Relaxed structures: R-3m Ba3Nb2O8(0001) on Fm-3m PbS(100)

3 cells of Ba3Nb2O8(0001) on 5 of PbS(100), with [1-210] along [001]; the film is strained by −1.0% and −4.8% in the plane and +2.3% along its normal. The learned potential PET-MAD placed the film on the substrate, for up to three pairs of terminations. DFT then relaxed up to 6 Å on each side of the interface, with the rest of the substrate held and the rest of the film rigid, and the same atoms of each slab alone.

The strained slab of R-3m Ba3Nb2O8(0001) alone (27 Ba, 18 Nb and 72 O atoms), relaxed in r2SCAN+rVV10:
117
Lattice="4.2033 4.2033 0 -12.6099 8.4066 0 0 0 33.6" pbc="T T F"
Ba -0.667 2.575 6.763
Ba -2.068 8.18 6.763
Ba -7.672 9.581 6.763
O 1.733 4.939 7.281
O -1.22 5.125 7.253
O -3.872 6.34 7.281
O -6.824 6.525 7.253
O -9.476 7.741 7.281
O -8.225 12.13 7.253
O 1.842 1.982 7.438
O -3.763 3.383 7.438
O -5.164 8.987 7.438
Nb 0.306 5.835 7.995
Nb -5.299 7.237 7.995
Nb -10.903 8.638 7.995
O -0.752 2.511 9.224
O -2.153 8.116 9.224
O -7.758 9.517 9.224
Ba 2.701 3.559 9.483
Ba -2.903 4.96 9.483
Ba -8.508 6.361 9.483
O 0.245 5.631 9.842
O -5.359 7.032 9.842
O -10.963 8.433 9.842
Nb -0.614 2.549 11.078
Nb -2.015 8.154 11.078
Nb -7.619 9.555 11.078
O -1.069 0.887 11.729
O 1.05 3.005 11.729
O -1.81 3.752 11.749
O -4.555 4.406 11.729
O -7.414 5.153 11.749
O -2.47 6.491 11.729
O -8.074 7.892 11.729
O -5.956 10.01 11.729
O -8.815 10.758 11.749
Ba 0.326 5.815 12.42
Ba -5.278 7.216 12.42
Ba -10.883 8.618 12.42
Ba 2.646 3.496 13.9
Ba -2.959 4.897 13.9
Ba -8.563 6.298 13.9
O 0.578 1.356 14.571
O -2.28 2.1 14.589
O -0.166 4.223 14.592
O -5.77 5.625 14.592
O -0.823 6.96 14.571
O -3.682 7.705 14.589
O -6.428 8.361 14.571
O -9.286 9.106 14.589
O -7.171 11.229 14.592
Nb -0.622 2.562 15.249
Nb -2.023 8.167 15.249
Nb -7.628 9.568 15.249
O 2.625 3.51 16.499
O -2.98 4.911 16.499
O -8.584 6.312 16.499
Ba 0.317 5.825 16.8
Ba -5.287 7.226 16.8
Ba -10.891 8.627 16.8
O -0.591 2.528 17.101
O -1.992 8.133 17.101
O -7.597 9.534 17.101
Nb 2.66 3.48 18.349
Nb -2.945 4.881 18.349
Nb -8.549 6.282 18.349
O -3.404 3.222 19.009
O 1.459 4.686 19.029
O -1.285 5.34 19.009
O -4.145 6.087 19.029
O -6.89 6.741 19.009
O -9.749 7.488 19.029
O -4.805 8.826 19.009
O -10.409 10.227 19.009
O -8.291 12.346 19.009
Ba -0.608 2.546 19.699
Ba -2.009 8.151 19.699
Ba -7.614 9.552 19.699
Ba 0.311 5.831 21.18
Ba -5.294 7.232 21.18
Ba -10.898 8.634 21.18
O -1.1 0.954 21.871
O 0.989 3.034 21.869
O -1.757 3.691 21.85
O -4.616 4.436 21.869
O -7.362 5.092 21.85
O -2.501 6.559 21.871
O -8.105 7.96 21.871
O -6.017 10.04 21.869
O -8.763 10.697 21.85
Nb 2.65 3.494 22.523
Nb -2.954 4.895 22.523
Nb -8.559 6.296 22.523
O 0.354 5.918 23.738
O -5.25 7.319 23.738
O -10.855 8.721 23.738
Ba -0.643 2.509 24.126
Ba -2.044 8.114 24.126
Ba -7.649 9.515 24.126
O 2.752 3.487 24.38
O -2.852 4.888 24.38
O -8.456 6.289 24.38
Nb 0.332 5.803 25.593
Nb -5.272 7.204 25.593
Nb -10.877 8.605 25.593
O 0.207 4.066 26.191
O -5.397 5.467 26.191
O -6.798 11.072 26.191
O 0.293 1.102 26.271
O -2.339 2.346 26.288
O -1.108 6.706 26.271
O -3.74 7.95 26.288
O -6.713 8.107 26.271
O -9.344 9.351 26.288
Ba 2.709 3.454 26.855
Ba -2.895 4.855 26.855
Ba -8.499 6.256 26.855
